Relaxed structures: P42/mnm RuO2(100) on Im-3m W(110)

1 cell of RuO2(100) on 2 of W(110), with [001] along [001]; the film is strained by +1.6% and +0.0% in the plane and −1.3% along its normal. The learned potential PET-MAD placed the film on the substrate, for up to three pairs of terminations. DFT then relaxed up to 6 Å on each side of the interface, with the rest of the substrate held and the rest of the film rigid, and the same atoms of each slab alone.

The strained slab of P42/mnm RuO2(100) alone (12 O and 6 Ru atoms), relaxed in r2SCAN+rVV10:
18
Lattice="1.8238 2.5792 0 -3.6475 2.5792 0 0 0 25.92" pbc="T T F"
O -1.582 3.076 6.497
Ru -2.066 1.484 7.426
O -0.364 2.215 8.286
O -3.137 2.241 8.783
Ru 0.735 1.437 9.649
O -0.879 0.645 10.519
O -1.791 3.224 10.992
Ru -2.017 1.45 11.867
O -0.426 2.258 12.752
O -3.163 2.263 13.164
Ru 0.729 1.433 14.063
O -0.864 0.626 14.935
O -1.774 3.205 15.403
Ru -1.999 1.43 16.279
O -0.4 2.233 17.152
O -3.108 2.211 17.651
Ru 0.668 1.476 18.503
O -0.698 0.508 19.416
